Relaxed structures: Fd-3m Si(111) on P-3m1 Pr2O3(0001)

7 cells of Si(111) on 7 of Pr2O3(0001), with [1-32] along [5-4-10]; the film is strained by +1.1% and +1.1% in the plane and −0.4% along its normal. The learned potential PET-MAD placed the film on the substrate, for up to three pairs of terminations. DFT then relaxed up to 6 Å on each side of the interface, with the rest of the substrate held and the rest of the film rigid, and the same atoms of each slab alone.

The interface (H7O63Pr42Si112), relaxed in r2SCAN+rVV10:
224
Lattice="-1.9409 10.0852 0 -7.7636 -6.7234 0 0 0 56" pbc="T T F"
O -7.764 -4.485 6.511
O -5.823 -1.123 6.511
O -1.942 -1.123 6.511
O -7.764 2.239 6.511
O -3.883 2.239 6.511
O -5.823 5.6 6.511
O -1.942 5.6 6.511
Pr -7.766 -2.245 7.167
Pr -3.884 -2.245 7.167
Pr -5.825 1.116 7.167
Pr -1.943 1.116 7.167
Pr -7.766 4.478 7.167
Pr -3.884 4.478 7.167
Pr -1.943 7.84 7.167
O -7.761 -6.717 8.721
O -5.82 -3.355 8.721
O -7.761 0.006 8.721
O -3.879 0.006 8.721
O -5.82 3.368 8.721
O -1.938 3.368 8.721
O -3.879 6.73 8.721
Pr -7.766 -4.484 10.235
Pr -5.825 -1.122 10.235
Pr -1.943 -1.122 10.235
Pr -7.766 2.24 10.235
Pr -3.884 2.24 10.235
Pr -5.825 5.601 10.235
Pr -1.943 5.601 10.235
O -7.762 -2.24 10.918
O -3.88 -2.24 10.918
O -5.821 1.121 10.918
O -1.939 1.121 10.918
O -7.762 4.483 10.918
O -3.88 4.483 10.918
O -1.939 7.845 10.918
O -7.764 -4.482 12.709
O -5.823 -1.121 12.709
O -1.941 -1.121 12.709
O -7.764 2.241 12.709
O -3.882 2.241 12.709
O -5.823 5.603 12.709
O -1.941 5.603 12.709
Pr -7.764 -2.241 13.358
Pr -3.882 -2.241 13.358
Pr -5.823 1.121 13.358
Pr -1.941 1.121 13.358
Pr -7.764 4.482 13.358
Pr -3.882 4.482 13.358
Pr -1.941 7.844 13.358
O -5.823 -3.362 14.846
O -7.764 0 14.846
O -3.882 0 14.846
O 0 0 14.846
O -5.823 3.362 14.846
O -1.941 3.362 14.846
O -3.882 6.724 14.846
Pr -7.764 -4.482 16.333
Pr -5.823 -1.121 16.333
Pr -1.941 -1.121 16.333
Pr -7.764 2.241 16.333
Pr -3.882 2.241 16.333
Pr -5.823 5.603 16.333
Pr -1.941 5.603 16.333
O -7.764 -2.241 16.982
O -3.882 -2.241 16.982
O -5.823 1.121 16.982
O -1.941 1.121 16.982
O -7.764 4.482 16.982
O -3.882 4.482 16.982
O -1.941 7.844 16.982
O -5.815 -1.099 18.702
O -7.787 2.237 18.702
O -1.927 5.585 18.702
O -7.752 -4.562 18.845
O -2.018 -1.091 18.844
O -3.82 2.292 18.845
Pr -7.736 -2.25 19.389
Pr -5.83 1.15 19.389
O -5.824 5.603 19.367
Pr -1.964 7.824 19.388
Pr -3.969 -2.115 19.538
Pr -7.831 4.345 19.537
Pr -3.73 4.494 19.538
Pr -1.941 1.121 19.552
O -4.318 0.19 20.954
O -1.562 3.642 20.952
O -1.894 9.617 20.951
O -6.209 -2.909 21.11
O -6.026 2.803 21.108
O -3.299 6.83 21.108
O -7.767 0.001 21.219
O -3.756 -2.225 22.076
O -1.944 1.122 22.069
O -3.934 4.364 22.076
O -7.846 4.584 22.074
Pr -5.827 5.603 22.176
Pr -5.737 -1.04 22.432
Pr -7.88 2.276 22.428
Pr -1.918 5.488 22.431
Pr -7.798 -4.306 22.481
Pr -1.776 -1.181 22.48
Pr -4.023 2.127 22.48
O -7.431 -2.193 23.724
O -6.038 1.396 23.727
O -2.079 7.526 23.728
Si -7.516 -5.992 25.224
Si -3.383 -0.588 25.221
Si -2.712 3.215 25.225
Si -5.83 5.606 25.274
Si -7.107 -2.15 25.38
Si -6.242 1.655 25.382
Si -2.203 7.222 25.383
Si -6.135 -4.227 26.048
Si -5.553 -0.442 26.142
Si -1.954 1.122 26.07
Si -8.498 2.146 26.148
Si -4.935 3.54 26.051
Si -1.503 5.021 26.146
Si -4.488 7.418 26.053
Si -6.111 -4.172 28.426
Si -1.935 1.11 28.442
Si -4.973 3.503 28.429
Si -4.427 7.374 28.431
Si -5.549 -0.373 28.489
Si -8.547 2.089 28.494
Si -1.416 4.984 28.493
Si -4.702 -2.436 29.224
Si -7.758 -0.007 29.237
Si -4.157 1.419 29.208
Si -0.564 2.882 29.209
Si -7.184 3.856 29.224
Si -3.628 5.285 29.225
Si -3.031 9.124 29.211
Si -8.304 -3.853 31.578
Si -4.699 -2.412 31.578
Si -7.749 -0.011 31.578
Si -4.145 1.43 31.578
Si -7.195 3.831 31.578
Si -3.59 5.272 31.578
Si -3.036 9.114 31.578
Si -7.472 -5.934 32.346
Si -6.917 -2.092 32.346
Si -3.313 -0.651 32.346
Si -6.363 1.75 32.346
Si -2.758 3.191 32.346
Si -5.808 5.592 32.346
Si -2.204 7.033 32.346
Si -7.472 -5.934 34.701
Si -6.918 -2.092 34.701
Si -3.313 -0.651 34.701
Si -6.363 1.75 34.701
Si -2.759 3.191 34.701
Si -5.808 5.592 34.701
Si -2.204 7.033 34.701
Si -6.086 -4.173 35.468
Si -5.531 -0.331 35.468
Si -1.926 1.11 35.468
Si -8.581 2.07 35.468
Si -4.976 3.511 35.468
Si -1.372 4.952 35.468
Si -4.422 7.353 35.468
Si -6.086 -4.173 37.823
Si -5.531 -0.331 37.823
Si -1.927 1.11 37.823
Si -8.581 2.07 37.823
Si -4.977 3.511 37.823
Si -1.372 4.952 37.823
Si -4.422 7.353 37.823
Si -8.304 -3.853 38.591
Si -4.699 -2.412 38.591
Si -7.749 -0.011 38.591
Si -4.145 1.43 38.591
Si -7.195 3.831 38.591
Si -3.59 5.272 38.591
Si -3.036 9.114 38.591
Si -8.304 -3.853 40.946
Si -4.699 -2.412 40.946
Si -7.749 -0.011 40.946
Si -4.145 1.43 40.946
Si -7.195 3.831 40.946
Si -3.59 5.272 40.946
Si -3.036 9.114 40.946
Si -7.472 -5.934 41.713
Si -6.917 -2.092 41.713
Si -3.313 -0.651 41.713
Si -6.363 1.75 41.713
Si -2.758 3.191 41.713
Si -5.808 5.592 41.713
Si -2.204 7.033 41.713
Si -7.472 -5.926 44.063
Si -6.917 -2.084 44.063
Si -3.313 -0.644 44.063
Si -6.363 1.758 44.063
Si -2.758 3.198 44.063
Si -5.808 5.599 44.063
Si -2.204 7.04 44.063
Si -6.085 -4.165 44.828
Si -5.531 -0.323 44.828
Si -1.926 1.118 44.828
Si -8.581 2.078 44.828
Si -4.976 3.519 44.828
Si -1.372 4.96 44.828
Si -4.422 7.361 44.828
Si -6.089 -4.16 47.179
Si -5.534 -0.318 47.179
Si -1.93 1.123 47.179
Si -8.584 2.083 47.179
Si -4.98 3.524 47.179
Si -1.375 4.965 47.179
Si -4.425 7.366 47.179
Si -8.307 -3.839 47.916
Si -4.702 -2.398 47.916
Si -7.752 0.003 47.916
Si -4.148 1.443 47.916
Si -7.198 3.845 47.916
Si -3.593 5.285 47.916
Si -3.039 9.127 47.916
H -8.306 -3.835 49.412
H -4.702 -2.395 49.412
H -7.752 0.007 49.412
H -4.147 1.447 49.412
H -7.197 3.848 49.412
H -3.593 5.289 49.412
H -3.038 9.131 49.412

The strained slab of Fd-3m Si(111) alone (H7Si112), relaxed in r2SCAN+rVV10:
119
Lattice="-1.9409 10.0852 0 -7.7636 -6.7234 0 0 0 38.4" pbc="T T F"
Si -7.497 -5.911 7.252
Si -6.943 -2.069 7.253
Si -3.338 -0.628 7.253
Si -6.388 1.773 7.254
Si -2.783 3.214 7.254
Si -5.833 5.615 7.253
Si -2.229 7.056 7.254
Si -6.11 -4.151 7.836
Si -5.556 -0.309 7.836
Si -1.951 1.131 7.837
Si -8.605 2.093 7.837
Si -5.001 3.534 7.837
Si -1.397 4.974 7.838
Si -4.447 7.375 7.838
Si -6.114 -4.175 10.217
Si -5.56 -0.332 10.218
Si -1.955 1.108 10.218
Si -8.609 2.07 10.218
Si -5.005 3.509 10.219
Si -1.4 4.95 10.219
Si -4.451 7.352 10.219
Si -4.727 -2.412 10.975
Si -1.121 -0.971 10.976
Si -7.777 -0.01 10.975
Si -4.171 1.429 10.975
Si -0.567 2.87 10.976
Si -7.221 3.831 10.976
Si -3.618 5.272 10.975
Si -4.728 -2.41 13.34
Si -1.123 -0.97 13.34
Si -7.778 -0.009 13.34
Si -4.173 1.432 13.34
Si -0.569 2.872 13.34
Si -7.223 3.833 13.34
Si -3.619 5.274 13.34
Si -7.5 -5.932 14.107
Si -6.946 -2.09 14.107
Si -3.341 -0.649 14.107
Si -6.391 1.752 14.107
Si -2.787 3.192 14.107
Si -5.837 5.594 14.107
Si -2.232 7.035 14.107
Si -7.501 -5.932 16.462
Si -6.946 -2.09 16.462
Si -3.341 -0.649 16.462
Si -6.391 1.752 16.462
Si -2.787 3.193 16.462
Si -5.837 5.594 16.462
Si -2.232 7.035 16.462
Si -6.114 -4.171 17.23
Si -5.56 -0.329 17.23
Si -1.955 1.111 17.23
Si -8.609 2.072 17.23
Si -5.005 3.513 17.23
Si -1.4 4.953 17.23
Si -4.45 7.355 17.23
Si -6.114 -4.171 19.585
Si -5.56 -0.329 19.585
Si -1.955 1.111 19.585
Si -8.61 2.072 19.585
Si -5.005 3.513 19.585
Si -1.401 4.954 19.585
Si -4.451 7.355 19.585
Si -4.728 -2.41 20.352
Si -1.123 -0.97 20.352
Si -7.778 -0.009 20.352
Si -4.173 1.432 20.352
Si -0.569 2.872 20.352
Si -7.223 3.833 20.352
Si -3.619 5.274 20.352
Si -4.728 -2.41 22.707
Si -1.123 -0.97 22.707
Si -7.778 -0.009 22.707
Si -4.173 1.432 22.707
Si -0.569 2.872 22.707
Si -7.223 3.833 22.707
Si -3.619 5.274 22.707
Si -7.5 -5.932 23.475
Si -6.946 -2.09 23.475
Si -3.341 -0.649 23.475
Si -6.391 1.752 23.475
Si -2.787 3.192 23.475
Si -5.837 5.594 23.475
Si -2.232 7.035 23.475
Si -7.5 -5.925 25.825
Si -6.946 -2.083 25.825
Si -3.341 -0.642 25.825
Si -6.391 1.759 25.825
Si -2.787 3.2 25.825
Si -5.836 5.601 25.825
Si -2.232 7.042 25.825
Si -6.114 -4.163 26.59
Si -5.559 -0.321 26.59
Si -1.955 1.119 26.59
Si -8.609 2.08 26.59
Si -5.005 3.521 26.59
Si -1.4 4.961 26.59
Si -4.45 7.363 26.59
Si -6.117 -4.158 28.941
Si -5.563 -0.317 28.941
Si -1.958 1.124 28.941
Si -8.613 2.085 28.941
Si -5.008 3.525 28.941
Si -1.404 4.966 28.941
Si -4.454 7.367 28.941
Si -4.731 -2.397 29.678
Si -1.126 -0.956 29.678
Si -7.781 0.004 29.678
Si -4.176 1.445 29.678
Si -0.572 2.886 29.678
Si -7.226 3.846 29.678
Si -3.622 5.287 29.678
H -4.73 -2.393 31.173
H -1.126 -0.953 31.173
H -7.78 0.008 31.173
H -4.176 1.449 31.173
H -0.571 2.889 31.173
H -7.226 3.85 31.173
H -3.621 5.291 31.173
